Relaxed point defects in Ga4SnAs2S (I-42m)

Each is one defect in a periodic cell, named by the atoms that it adds and removes. Nearby atoms may have rearranged, and its site needn't be the most stable one. Unless it was free, the lattice is the bulk crystal's, which may come from another functional.

One Ga vacancy (As12Ga23S6Sn6, charge -2, atomic moments summing to 0.6 μB), relaxed in r2SCAN+rVV10:
47
Lattice="2.86 -8.58 -5.7655 2.86 8.58 -5.7655 8.58 -2.86 5.7655" pbc="T T T"
As 5.724 -2.858 -8.652
Ga 7.171 -1.374 -7.307
Ga 4.334 1.429 -7.289
Ga 4.381 -4.358 -7.249
S 5.687 -5.761 -5.888
Sn 8.556 -2.874 -5.751
S 5.71 -0.008 -5.787
S 11.4 0.02 -5.727
Sn 2.861 2.848 -5.743
Sn 3.156 -8.274 -5.365
Ga 7.018 -4.429 -4.39
Ga 12.894 -4.243 -4.271
Ga 4.318 -1.39 -4.326
Ga 10.058 -1.388 -4.283
Ga 7.106 1.367 -4.329
Ga 4.36 4.363 -4.293
As 5.524 -8.538 -3.105
As 2.887 -5.934 -3.097
As 8.517 -5.772 -2.926
As 5.678 -2.92 -2.937
As 11.399 -2.879 -2.852
As 2.881 0 -2.874
As 8.576 -0.003 -2.879
As 5.763 2.873 -2.91
Ga 7.075 -7.316 -1.6
Ga 4.137 -4.373 -1.604
Ga 9.908 -4.302 -1.493
Ga 7.15 -1.511 -1.504
Ga 4.245 1.542 -1.489
Ga 9.971 1.5 -1.458
Ga 7.226 4.264 -1.47
Ga 10.078 -9.958 -1.292
Ga 1.494 -1.352 -1.296
Sn 5.725 -5.727 -0.065
Sn 11.401 -5.78 0
S 2.903 -2.878 0.02
S 8.56 -2.868 -0.009
Sn 5.686 -0.015 -0.005
S 8.615 2.901 0.015
Ga 7.187 -4.249 1.487
Ga 9.945 -1.485 1.513
Ga 7.207 1.479 1.452
Ga 9.952 -7.223 1.598
Ga 4.243 -1.467 1.595
As 8.562 0.012 2.899
As 8.598 -5.629 2.97
As 5.816 -2.836 2.968

One interstitial S atom (As12Ga24S7Sn6, charge -2), loosely relaxed in r2SCAN+rVV10:
49
Lattice="2.86 -8.58 -5.7655 2.86 8.58 -5.7655 8.58 -2.86 5.7655" pbc="T T T"
As 5.713 -2.846 -8.676
As 5.858 2.912 -8.42
Ga 7.141 -1.254 -7.384
Ga 4.281 -4.31 -7.272
Ga 4.4 1.342 -7.211
S 5.727 -5.632 -5.857
Sn 8.772 -2.625 -5.897
Sn 2.907 2.862 -5.792
S 5.736 -0.025 -5.711
S 11.608 0.096 -5.101
Ga 4.007 -6.775 -4.545
Ga 7.195 -4.153 -4.475
Ga 12.826 -4.281 -4.295
Ga 4.326 -1.404 -4.288
Ga 7.162 1.362 -4.285
Ga 4.372 4.36 -4.311
Ga 10.179 -1.306 -4.116
As 5.28 -8.452 -3.393
As 8.568 -5.636 -3.055
As 5.768 -2.85 -2.901
As 2.863 0.013 -2.88
As 5.754 2.865 -2.906
As 11.451 -2.934 -2.772
As 8.581 0.006 -2.789
As 11.532 2.963 -2.658
Ga 6.936 -7.213 -2.099
S 7.788 -9.306 -1.907
Ga 7.294 4.289 -1.591
Ga 4.253 1.496 -1.51
Ga 9.953 -4.357 -1.432
Ga 7.187 -1.484 -1.44
Ga 9.97 1.519 -1.435
Ga 4.429 -4.201 -1.293
Ga 1.521 -1.323 -1.284
Sn 11.197 -11.257 -0.142
Sn 5.907 -5.975 -0.13
S 8.624 -2.898 -0.021
S 2.903 -2.821 0.029
Sn 5.686 -0.003 0.009
S 8.589 2.904 -0.011
Sn 11.372 -5.83 0.129
Ga 7.467 -4.585 1.298
Ga 10 -1.47 1.441
Ga 7.208 1.518 1.395
Ga 4.289 -1.404 1.641
Ga 10.027 -7.179 1.913
As 5.804 -3.28 2.411
As 8.588 0.015 2.772
Ga 6.994 -1.617 3.743

One interstitial S atom (As12Ga24S7Sn6, charge -1, atomic moments summing to 0.6 μB), loosely relaxed in r2SCAN+rVV10:
49
Lattice="2.86 -8.58 -5.7655 2.86 8.58 -5.7655 8.58 -2.86 5.7655" pbc="T T T"
As 5.708 -2.846 -8.685
As 5.848 2.894 -8.401
Ga 7.109 -1.266 -7.373
Ga 4.292 -4.303 -7.265
Ga 4.386 1.317 -7.204
Sn 8.757 -2.637 -5.9
S 5.732 -5.625 -5.85
Sn 2.906 2.861 -5.788
S 5.732 -0.029 -5.715
Sn 2.803 -2.959 -5.644
S 11.588 0.099 -5.129
Ga 4.02 -6.738 -4.536
Ga 7.189 -4.152 -4.466
Ga 12.811 -4.292 -4.297
Ga 4.328 -1.405 -4.272
Ga 7.148 1.348 -4.281
Ga 4.37 4.363 -4.311
Ga 10.165 -1.319 -4.124
As 5.268 -8.467 -3.376
As 8.576 -5.624 -3.054
As 5.768 -2.856 -2.892
As 2.867 0.018 -2.872
As 5.752 2.865 -2.914
As 11.445 -2.937 -2.781
As 8.578 -0.003 -2.795
As 11.534 2.929 -2.663
Ga 6.949 -7.186 -2.108
S 7.765 -9.301 -1.939
Ga 7.283 4.271 -1.588
Ga 4.25 1.507 -1.508
Ga 9.954 -4.348 -1.428
Ga 7.192 -1.492 -1.439
Ga 9.955 1.503 -1.433
Ga 4.407 -4.187 -1.299
Ga 1.53 -1.354 -1.317
Sn 11.226 -11.26 -0.111
Sn 5.904 -5.965 -0.097
S 8.628 -2.894 -0.019
S 2.902 -2.817 0.031
Sn 5.697 0.007 -0.005
S 8.591 2.902 -0.022
Ga 7.497 -4.576 1.303
Ga 10.002 -1.481 1.442
Ga 7.209 1.519 1.396
Ga 4.3 -1.395 1.617
Ga 10.041 -7.191 1.877
As 5.83 -3.274 2.448
As 8.611 0.028 2.769
Ga 7.009 -1.558 3.742

One interstitial As atom (As13Ga24S6Sn6, charge +1), loosely relaxed in r2SCAN+rVV10:
49
Lattice="2.86 -8.58 -5.7655 2.86 8.58 -5.7655 8.58 -2.86 5.7655" pbc="T T T"
As 5.678 -3.005 -8.8
Ga 7.049 -1.314 -7.81
Ga 4.047 1.505 -7.621
Ga 4.325 -4.336 -7.228
S 6.021 0.562 -6.903
S 5.703 -5.693 -5.779
Sn 14.269 -2.848 -5.74
Sn 8.236 -2.545 -5.712
Sn 8.492 2.747 -5.651
Sn 2.921 2.786 -5.709
S 5.707 5.701 -5.732
As 6.276 -0.599 -5.009
Ga 10.017 -1.282 -4.363
Ga 4.317 -7.05 -4.314
Ga 12.78 -4.363 -4.317
Ga 4.459 4.229 -4.306
Ga 7.034 -4.336 -4.243
Ga 4.255 -1.584 -4.064
Ga 7.354 1.304 -3.866
As 5.878 -8.547 -3.096
As 11.273 -2.92 -3.069
As 2.772 -5.595 -3.047
As 8.548 -5.706 -2.879
As 2.838 -0.021 -2.818
As 11.427 2.875 -2.845
As 8.553 5.758 -2.823
As 5.673 -3.021 -2.676
As 5.741 2.841 -2.736
As 8.835 -0.065 -2.582
Ga 7.144 -7.187 -1.48
Ga 9.891 -4.18 -1.494
Ga 9.955 -9.917 -1.449
Ga 4.111 -4.392 -1.363
Ga 1.452 -1.478 -1.428
Ga 7.252 -1.548 -1.442
Ga 4.19 1.463 -1.415
Ga 7.125 4.333 -1.447
Ga 10.059 1.585 -1.26
Sn 11.434 -5.624 -0.069
S 8.56 -8.534 -0.033
Sn 5.784 0.002 -0.05
S 8.481 2.929 0.02
S 8.556 -2.9 0.076
Ga 9.896 -7.061 1.36
Ga 4.342 -1.523 1.37
Ga 7.135 -4.288 1.527
Ga 9.951 -1.524 1.501
Ga 7.174 1.477 1.515
As 8.586 0 2.886

One interstitial As atom (As13Ga24S6Sn6, charge +3), loosely relaxed in r2SCAN+rVV10:
49
Lattice="2.86 -8.58 -5.7655 2.86 8.58 -5.7655 8.58 -2.86 5.7655" pbc="T T T"
As 6.29 1.419 -8.872
As 5.707 -2.915 -8.658
As 8.68 -0.208 -8.518
As 4.928 3.314 -8.104
Ga 4.293 -4.37 -7.289
Ga 4.462 0.777 -7.341
Ga 7.053 -1.522 -7.177
Sn 3.038 2.897 -5.953
S 5.801 -5.683 -5.898
Sn 8.526 2.89 -5.767
Sn 2.855 -2.911 -5.742
Sn 8.61 -2.931 -5.707
S 5.744 -0.184 -5.595
S 5.684 5.877 -5.63
Sn 14.148 -2.646 -5.507
Ga 5.332 -7.796 -4.975
Ga 12.746 -4.46 -4.264
Ga 10.031 -1.327 -4.303
Ga 7.134 1.341 -4.282
Ga 4.384 4.353 -4.287
Ga 7.062 -4.374 -4.237
Ga 4.302 -1.485 -4.186
As 8.552 -5.803 -2.915
As 11.264 -3.003 -2.92
As 2.875 0.045 -2.898
As 8.573 -0.013 -2.854
As 5.821 2.904 -2.937
As 5.645 -2.963 -2.821
Ga 4.322 1.572 -1.599
Ga 10.024 -9.792 -1.484
Ga 7.156 -7.166 -1.475
Ga 7.143 -1.513 -1.501
Ga 9.946 1.515 -1.508
Ga 9.847 -4.359 -1.446
Ga 1.494 -1.304 -1.365
Ga 7.247 4.23 -1.446
Ga 4.077 -4.147 -1.303
S 8.53 -8.495 0.033
S 8.556 -2.86 -0.045
Sn 5.658 0.004 -0.039
S 8.583 2.806 -0.009
Ga 10.028 -1.553 1.331
Ga 7.181 1.454 1.421
Ga 9.726 -6.969 1.491
Ga 7.151 -4.135 1.456
Ga 4.398 -1.553 1.585
As 8.662 0.005 2.729
As 8.479 -5.48 2.985
As 5.828 -2.847 3.004

One interstitial As atom (As13Ga24S6Sn6, charge -1), loosely relaxed in r2SCAN+rVV10:
49
Lattice="2.86 -8.58 -5.7655 2.86 8.58 -5.7655 8.58 -2.86 5.7655" pbc="T T T"
As 5.675 -2.974 -8.859
Ga 7.162 -1.447 -7.742
Ga 4.158 1.381 -7.599
Ga 4.341 -4.266 -7.247
S 6.07 0.392 -6.831
S 5.678 -5.657 -5.774
Sn 2.879 -2.715 -5.802
Sn 8.38 -2.652 -5.797
S 5.705 5.684 -5.76
Sn 14.224 -2.846 -5.746
Sn 3.022 2.678 -5.717
Sn 8.453 2.677 -5.636
As 6.226 -0.577 -4.812
Ga 4.317 -7.061 -4.354
Ga 9.954 -1.233 -4.376
Ga 12.742 -4.366 -4.326
Ga 7.022 -4.251 -4.266
Ga 4.451 4.221 -4.304
Ga 4.173 -1.41 -4.017
Ga 7.158 1.377 -3.804
As 5.844 -8.579 -3.155
As 11.247 -2.896 -3.091
As 2.781 -5.64 -3.05
As 8.505 -5.686 -2.889
As 11.437 2.851 -2.876
As 8.568 5.704 -2.888
As 5.622 -2.967 -2.698
As 2.736 0.049 -2.73
As 5.754 2.989 -2.661
As 8.785 0.014 -2.624
Ga 9.938 -9.946 -1.516
Ga 7.1 -7.22 -1.515
Ga 9.898 -4.19 -1.508
Ga 7.255 -1.525 -1.46
Ga 4.15 -4.418 -1.381
Ga 1.404 -1.502 -1.402
Ga 4.206 1.538 -1.432
Ga 10.166 1.464 -1.274
Ga 7.217 4.382 -1.259
S 8.566 -8.537 -0.067
Sn 5.782 0.029 -0.081
S 8.593 2.821 0.007
S 8.555 -2.885 0.067
Ga 9.936 -7.085 1.346
Ga 4.363 -1.528 1.338
Ga 7.132 -4.308 1.471
Ga 9.928 -1.474 1.517
Ga 7.158 1.506 1.503
As 8.564 0.053 2.895

One interstitial As atom (As13Ga24S6Sn6, charge -3), loosely relaxed in r2SCAN+rVV10:
49
Lattice="2.86 -8.58 -5.7655 2.86 8.58 -5.7655 8.58 -2.86 5.7655" pbc="T T T"
As 5.7 2.848 -8.608
As 6.211 -2.744 -8.228
Ga 4.224 -4.231 -7.663
Ga 7.559 -1.222 -6.99
Ga 4.35 1.608 -6.848
Sn 2.96 -2.918 -5.86
S 5.685 -5.704 -5.738
Sn 8.826 -3.051 -5.727
S 5.787 -0.074 -5.731
S 11.434 -0.056 -5.733
Sn 8.521 2.833 -5.724
Sn 14.2 -3.068 -5.585
Ga 4.296 -7.095 -4.33
Ga 7.116 -4.378 -4.313
Ga 4.339 -1.434 -4.278
Ga 7.064 1.283 -4.283
Ga 4.277 4.562 -4.326
Ga 10.263 -1.571 -4.24
Ga 13.091 -4.324 -3.652
As 8.593 -0.182 -3.059
As 5.483 2.74 -3.132
As 8.371 5.724 -3.059
As 5.826 -8.454 -2.909
As 5.758 -2.868 -2.879
As 2.809 -0.044 -2.888
As 8.589 -5.655 -2.785
As 11.588 -2.721 -2.559
Ga 6.98 4.107 -1.868
Ga 9.895 1.444 -1.846
Ga 4.254 -4.246 -1.509
Ga 1.376 -1.527 -1.506
Ga 7.21 -1.447 -1.475
Ga 4.14 1.517 -1.478
Ga 7.244 -7.133 -1.416
Ga 9.998 -4.19 -1.397
Ga 9.688 -10.382 -1.304
S 8.748 3.126 -0.934
S 2.893 -2.8 -0.08
Sn 5.818 0.198 -0.057
S 8.532 -2.843 0.009
Sn 11.121 0.314 0.144
Ga 4.27 -1.297 1.326
Ga 10.074 -7.243 1.384
Ga 7.145 -4.226 1.469
As 9.341 2.14 1.539
Ga 9.824 -1.458 1.593
Ga 7.174 1.276 1.846
As 8.635 -5.763 2.686
As 8.334 -0.424 3.232

One interstitial As atom (As13Ga24S6Sn6, charge +2, atomic moments summing to 0.6 μB), loosely relaxed in r2SCAN+rVV10:
49
Lattice="2.86 -8.58 -5.7655 2.86 8.58 -5.7655 8.58 -2.86 5.7655" pbc="T T T"
As 6.305 1.341 -8.918
As 5.71 -2.925 -8.677
As 8.622 -0.142 -8.537
As 5.055 3.33 -8.26
Ga 4.304 -4.351 -7.277
Ga 4.451 0.901 -7.27
Ga 7.09 -1.555 -7.193
S 5.759 -5.684 -5.889
Sn 3.043 2.783 -5.92
Sn 8.616 -2.958 -5.699
S 11.357 0.107 -5.727
Sn 8.502 2.904 -5.747
S 5.781 -0.208 -5.598
S 5.677 5.858 -5.628
Sn 14.144 -2.667 -5.516
Ga 12.742 -4.465 -4.272
Ga 7.027 -4.377 -4.258
Ga 10.031 -1.35 -4.284
Ga 7.133 1.315 -4.277
Ga 4.362 4.318 -4.311
Ga 4.291 -1.451 -4.189
As 8.53 -5.759 -2.9
As 11.32 -2.966 -2.921
As 2.853 0.069 -2.885
As 5.832 2.907 -2.944
As 5.642 -2.936 -2.83
As 8.576 -0.024 -2.837
As 8.691 5.73 -2.719
Ga 4.313 1.61 -1.596
Ga 7.136 -7.138 -1.469
Ga 9.847 -4.277 -1.471
Ga 7.136 -1.516 -1.489
Ga 10.003 1.454 -1.487
Ga 9.988 -9.769 -1.426
Ga 1.481 -1.294 -1.36
Ga 7.262 4.195 -1.42
Ga 4.088 -4.135 -1.332
Sn 11.435 -5.698 -0.026
S 8.533 -2.846 -0.009
Sn 5.641 0.008 -0.02
S 8.593 2.754 0.003
Ga 2.621 0.573 0.569
Ga 9.753 -6.927 1.435
Ga 9.976 -1.484 1.391
Ga 7.139 -4.152 1.489
Ga 7.151 1.465 1.46
Ga 4.381 -1.561 1.636
As 8.599 0.024 2.801
As 8.494 -5.51 2.982

One interstitial Sn atom (As12Ga24S6Sn7, charge +2), relaxed in r2SCAN+rVV10:
49
Lattice="2.86 -8.58 -5.7655 2.86 8.58 -5.7655 8.58 -2.86 5.7655" pbc="T T T"
As 5.733 -2.829 -8.653
As 8.579 -0.019 -8.655
As 5.701 2.794 -8.669
Ga 4.357 1.28 -7.292
Ga 4.382 -4.282 -7.236
Ga 7.111 -1.378 -7.238
S 5.68 -5.723 -5.785
Sn 8.568 -2.883 -5.768
S 5.729 -0.013 -5.768
S 11.436 -0.025 -5.774
Sn 3.027 2.878 -5.784
Sn 8.577 2.865 -5.757
Sn 2.86 8.554 -5.766
S 5.735 5.699 -5.747
Ga 4.331 -1.385 -4.36
Ga 4.344 -7.132 -4.294
Ga 7.049 -4.367 -4.334
Ga 12.803 -4.354 -4.286
Ga 10.071 -1.413 -4.31
Ga 7.057 1.412 -4.298
Ga 4.382 4.407 -4.237
Ga 9.852 -7.004 -4.066
As 5.572 -2.976 -2.997
As 8.578 0.014 -2.957
As 11.407 -2.893 -2.895
As 5.743 2.905 -2.869
As 8.406 -5.636 -2.756
As 3.041 -0.064 -2.766
Ga 6.959 -1.554 -1.677
Ga 10.213 1.598 -1.688
Ga 9.958 -9.984 -1.467
Ga 4.172 -4.309 -1.47
Ga 9.902 -4.196 -1.457
Ga 4.274 1.596 -1.452
Ga 7.243 4.248 -1.454
Ga 7.142 -7.269 -1.422
Ga 1.539 -1.481 -1.438
Sn 11.4 -5.706 -0.049
S 8.573 -2.819 0.002
Sn 5.608 0.006 0.039
Sn 8.602 0.011 -0.012
S 8.582 2.852 0.017
Ga 10.012 -7.269 1.413
Ga 7.216 -4.198 1.428
Ga 4.213 -1.55 1.532
Ga 10.209 -1.513 1.694
As 8.751 -5.608 2.718
As 5.752 -2.878 2.883
As 8.604 0.027 2.952

One interstitial Sn atom (As12Ga24S6Sn7, charge +4), loosely relaxed in r2SCAN+rVV10:
49
Lattice="2.86 -8.58 -5.7655 2.86 8.58 -5.7655 8.58 -2.86 5.7655" pbc="T T T"
As 5.605 -2.791 -8.688
Ga 7.112 -1.243 -7.567
Ga 4.138 1.505 -7.484
Ga 4.414 -4.346 -7.193
S 5.911 0.441 -6.318
Sn 8.505 -2.812 -5.86
S 5.804 -5.713 -5.78
Sn 2.945 -2.837 -5.738
Sn 14.174 -2.781 -5.697
S 5.599 5.78 -5.717
Sn 6.406 -1.322 -4.555
Ga 7.018 1.767 -4.579
Ga 4.408 -7.081 -4.38
Ga 10.019 -1.304 -4.422
Ga 12.679 -4.276 -4.289
Ga 4.158 4.44 -4.348
Ga 7.23 -4.501 -4.219
Ga 4.031 -1.962 -3.575
As 5.853 -8.54 -3.062
As 2.773 -5.725 -3.092
As 8.453 0.119 -3.147
As 11.268 -2.811 -2.959
As 5.567 2.934 -3.008
As 11.345 2.847 -2.904
As 8.8 -5.755 -2.834
As 2.815 -0.085 -2.686
As 5.884 -3.385 -2.346
Ga 7.269 -7.202 -1.617
Ga 7.137 4.205 -1.633
Ga 9.96 -9.873 -1.489
Ga 4.287 1.456 -1.475
Ga 9.8 1.527 -1.482
Ga 3.722 -4.325 -1.401
Ga 10.003 -4.143 -1.366
Ga 1.259 -1.468 -1.401
Ga 7.275 -1.491 -1.343
Sn 5.934 -5.449 -0.261
S 8.539 -8.508 -0.074
Sn 11.349 0.021 -0.071
S 8.485 2.95 -0.063
Sn 5.813 0.086 0.026
S 8.67 -2.813 0.119
Ga 9.854 -7.107 1.374
Ga 4.325 -1.507 1.369
Ga 7.227 -4.128 1.533
Ga 10.101 -1.524 1.539
Ga 7.377 1.465 1.505
As 5.698 -2.803 2.897
As 8.705 -0.018 2.914

One interstitial Sn atom (As12Ga24S6Sn7, charge -2), loosely relaxed in r2SCAN+rVV10:
49
Lattice="2.86 -8.58 -5.7655 2.86 8.58 -5.7655 8.58 -2.86 5.7655" pbc="T T T"
As 5.6 -3.013 -8.889
Ga 4.18 1.546 -7.824
Ga 7.037 -1.513 -7.67
Ga 4.297 -4.353 -7.291
S 6.108 0.472 -7.122
S 5.669 -5.717 -5.796
S 5.695 5.687 -5.754
Sn 14.18 -2.863 -5.726
Sn 8.25 -2.579 -5.693
Sn 3.221 2.455 -5.62
Sn 8.444 2.671 -5.624
Sn 5.222 0.482 -4.838
Ga 4.297 -7.1 -4.323
Ga 7.021 -4.346 -4.263
Ga 12.662 -4.34 -4.295
Ga 9.874 -1.182 -4.337
Ga 4.472 4.211 -4.255
Ga 4.223 -1.659 -4.035
Ga 7.268 1.437 -3.681
As 2.816 -5.473 -3.177
As 5.806 -8.673 -3.114
As 11.205 -2.828 -3.1
As 8.501 -5.726 -2.852
As 8.532 5.704 -2.863
As 11.368 2.797 -2.832
As 5.691 -3.037 -2.682
As 2.741 -0.112 -2.726
As 5.809 3.051 -2.554
As 8.842 0.035 -2.509
Ga 9.93 -9.955 -1.531
Ga 7.05 -7.261 -1.51
Ga 9.904 -4.155 -1.51
Ga 7.275 -1.527 -1.488
Ga 4.205 1.487 -1.47
Ga 4.135 -4.404 -1.364
Ga 1.344 -1.544 -1.38
Ga 7.079 4.566 -1.198
Ga 10.197 1.527 -0.939
S 8.501 -8.578 -0.082
Sn 11.431 -5.636 -0.105
Sn 5.773 -0.003 -0.099
S 8.532 -2.925 0.073
S 8.383 2.985 0.073
Ga 9.824 -7.014 1.276
Ga 4.359 -1.53 1.345
Ga 7.115 -4.351 1.513
Ga 9.955 -1.589 1.51
Ga 7.114 1.51 1.485
As 8.553 -0.005 2.817

One interstitial Sn atom (As12Ga24S6Sn7, charge +1, atomic moments summing to 0.6 μB), loosely relaxed in r2SCAN+rVV10:
49
Lattice="2.86 -8.58 -5.7655 2.86 8.58 -5.7655 8.58 -2.86 5.7655" pbc="T T T"
As 5.717 -2.831 -8.659
As 8.573 -0.031 -8.66
As 5.707 2.79 -8.667
Ga 4.36 1.285 -7.279
Ga 4.38 -4.287 -7.232
Ga 7.099 -1.38 -7.237
S 5.678 -5.725 -5.78
Sn 8.559 -2.88 -5.774
S 5.724 -0.019 -5.769
S 11.434 -0.036 -5.767
Sn 3.015 2.867 -5.777
S 5.734 5.685 -5.753
Sn 2.867 8.538 -5.764
Ga 4.329 -1.39 -4.353
Ga 4.346 -7.135 -4.297
Ga 7.057 -4.376 -4.334
Ga 12.795 -4.327 -4.277
Ga 10.059 -1.414 -4.303
Ga 7.061 1.42 -4.298
Ga 4.374 4.407 -4.241
Ga 9.893 -7.011 -4.109
As 5.593 -2.97 -2.995
As 8.566 0.01 -2.963
As 11.399 -2.889 -2.883
As 5.751 2.921 -2.876
As 8.423 -5.67 -2.788
As 3.047 -0.06 -2.757
Ga 6.969 -1.538 -1.654
Ga 10.189 1.605 -1.657
Ga 9.959 -9.999 -1.45
Ga 4.19 -4.303 -1.478
Ga 9.888 -4.213 -1.457
Ga 7.252 4.294 -1.469
Ga 7.149 -7.276 -1.432
Ga 1.547 -1.487 -1.44
Ga 4.288 1.615 -1.45
Sn 11.398 -5.713 -0.051
Sn 5.721 -5.723 -0.001
S 8.574 -2.846 0.013
Sn 5.589 0.004 0.027
Sn 8.601 0.022 -0.004
S 8.575 2.936 -0.015
Ga 10.016 -7.27 1.421
Ga 7.224 -4.214 1.43
Ga 4.209 -1.544 1.515
Ga 10.202 -1.501 1.72
As 8.743 -5.627 2.731
As 5.755 -2.864 2.856
As 8.592 0.007 2.974

One interstitial Sn atom (As12Ga24S6Sn7, charge +3, atomic moments summing to 0.6 μB), relaxed in r2SCAN+rVV10:
49
Lattice="2.86 -8.58 -5.7655 2.86 8.58 -5.7655 8.58 -2.86 5.7655" pbc="T T T"
As 5.634 -2.796 -8.697
Ga 7.099 -1.203 -7.558
Ga 4.175 1.53 -7.51
Ga 4.407 -4.337 -7.212
S 5.928 0.481 -6.32
Sn 8.515 -2.798 -5.894
S 5.79 -5.699 -5.782
Sn 2.937 -2.817 -5.766
Sn 14.185 -2.787 -5.718
S 5.608 5.768 -5.736
Sn 6.439 -1.32 -4.562
Ga 4.366 -7.042 -4.379
Ga 10.038 -1.322 -4.432
Ga 7.088 1.676 -4.441
Ga 4.194 4.428 -4.352
Ga 12.702 -4.292 -4.299
Ga 7.198 -4.447 -4.226
Ga 4.04 -1.934 -3.62
As 5.82 -8.497 -3.064
As 2.771 -5.653 -3.094
As 11.306 -2.81 -2.976
As 8.49 0.011 -3.039
As 5.571 2.897 -2.988
As 8.762 -5.728 -2.853
As 11.344 2.867 -2.909
As 2.818 -0.072 -2.714
As 5.829 -3.307 -2.422
Ga 7.237 -7.168 -1.599
Ga 7.137 4.188 -1.627
Ga 9.948 -9.876 -1.492
Ga 4.276 1.451 -1.454
Ga 9.83 1.529 -1.475
Ga 10.01 -4.137 -1.407
Ga 1.281 -1.466 -1.411
Ga 7.276 -1.526 -1.361
Ga 3.826 -4.425 -1.306
S 8.533 -8.501 -0.082
Sn 5.876 -5.542 -0.128
Sn 11.37 0.01 -0.07
S 8.488 2.931 -0.062
Sn 5.806 0.037 0.011
S 8.66 -2.833 0.097
Ga 9.847 -7.081 1.355
Ga 4.278 -1.488 1.384
Ga 7.204 -4.118 1.531
Ga 10.076 -1.521 1.519
Ga 7.329 1.461 1.495
As 5.673 -2.797 2.898
As 8.686 -0.011 2.899

One interstitial Sn atom (As12Ga24S6Sn7, charge -1, atomic moments summing to 0.6 μB), loosely relaxed in r2SCAN+rVV10:
49
Lattice="2.86 -8.58 -5.7655 2.86 8.58 -5.7655 8.58 -2.86 5.7655" pbc="T T T"
As 5.621 -3.007 -8.836
Ga 4.194 1.485 -7.775
Ga 7.105 -1.532 -7.653
Ga 4.302 -4.354 -7.26
S 6.158 0.456 -7.134
S 5.666 -5.711 -5.776
S 11.367 0.006 -5.83
Sn 14.186 -2.847 -5.694
Sn 8.318 -2.637 -5.695
Sn 3.12 2.553 -5.666
Sn 8.47 2.715 -5.66
S 5.691 5.683 -5.733
Sn 5.231 0.454 -4.89
Ga 4.303 -7.09 -4.295
Ga 12.697 -4.359 -4.284
Ga 7.014 -4.335 -4.26
Ga 9.906 -1.203 -4.347
Ga 4.446 4.227 -4.25
Ga 4.139 -1.636 -4.028
Ga 7.227 1.515 -3.754
As 5.826 -8.66 -3.103
As 2.79 -5.497 -3.131
As 11.211 -2.853 -3.081
As 8.506 -5.717 -2.865
As 8.542 5.705 -2.854
As 11.391 2.832 -2.828
As 5.665 -2.997 -2.712
As 2.721 -0.087 -2.702
As 8.743 0.027 -2.607
As 5.774 3.06 -2.556
Ga 9.932 -9.96 -1.508
Ga 7.079 -7.252 -1.511
Ga 9.879 -4.157 -1.503
Ga 7.234 -1.524 -1.474
Ga 4.13 -4.377 -1.379
Ga 4.2 1.491 -1.448
Ga 1.35 -1.528 -1.333
Ga 10.134 1.454 -1.169
Ga 7.147 4.497 -1.2
Sn 11.396 -5.649 -0.106
Sn 5.766 0.006 -0.072
S 8.526 -2.896 0.064
S 8.496 2.894 0.052
Ga 9.83 -7.039 1.302
Ga 4.357 -1.535 1.361
Ga 7.116 -4.321 1.513
Ga 9.944 -1.572 1.524
Ga 7.142 1.494 1.5
As 8.557 -0.009 2.853

One interstitial Ga atom (As12Ga25S6Sn6, charge +3), relaxed in r2SCAN+rVV10:
49
Lattice="2.86 -8.58 -5.7655 2.86 8.58 -5.7655 8.58 -2.86 5.7655" pbc="T T T"
As 5.785 -2.858 -8.599
Ga 4.435 1.322 -7.365
Ga 4.369 -4.381 -7.103
Ga 7.129 -1.23 -7.136
S 5.707 5.73 -5.765
S 5.746 -5.742 -5.711
Sn 8.54 -2.866 -5.735
Sn 2.851 -2.83 -5.733
S 11.4 0.021 -5.74
S 5.673 0.061 -5.742
Sn 8.565 2.874 -5.747
Ga 4.34 -7.064 -4.254
Ga 12.811 -4.184 -4.309
Ga 4.374 -1.393 -4.265
Ga 10.019 -1.325 -4.301
Ga 7.092 1.408 -4.267
Ga 4.423 4.327 -4.302
Ga 7.086 -4.349 -4.248
As 5.712 -8.544 -2.882
As 2.873 -5.663 -2.88
As 5.729 -2.864 -2.867
As 11.372 -2.813 -2.868
As 2.903 -0.034 -2.861
As 8.538 -0.008 -2.88
As 5.699 2.84 -2.869
As 8.567 -5.699 -2.835
Ga 9.908 1.514 -1.563
Ga 7.115 4.337 -1.57
Ga 7.18 -7.177 -1.457
Ga 9.951 -4.24 -1.452
Ga 1.5 -1.506 -1.49
Ga 7.212 -1.515 -1.464
Ga 9.817 -9.986 -1.396
Ga 4.248 -4.206 -1.443
Ga 4.229 1.485 -1.444
Sn 11.455 -0.062 -0.06
Sn 0.071 0.059 -0.054
S 8.572 -2.887 -0.001
Sn 5.697 -0.054 -0.023
S 8.511 2.914 -0.025
Ga 9.993 1.48 1.443
Ga 9.938 -7.207 1.475
Ga 7.198 -4.244 1.482
Ga 9.979 -1.615 1.475
Ga 4.184 -1.466 1.483
Ga 7.054 1.483 1.482
As 5.706 -2.836 2.834
As 8.591 -5.708 2.878
As 8.612 -0.069 2.912
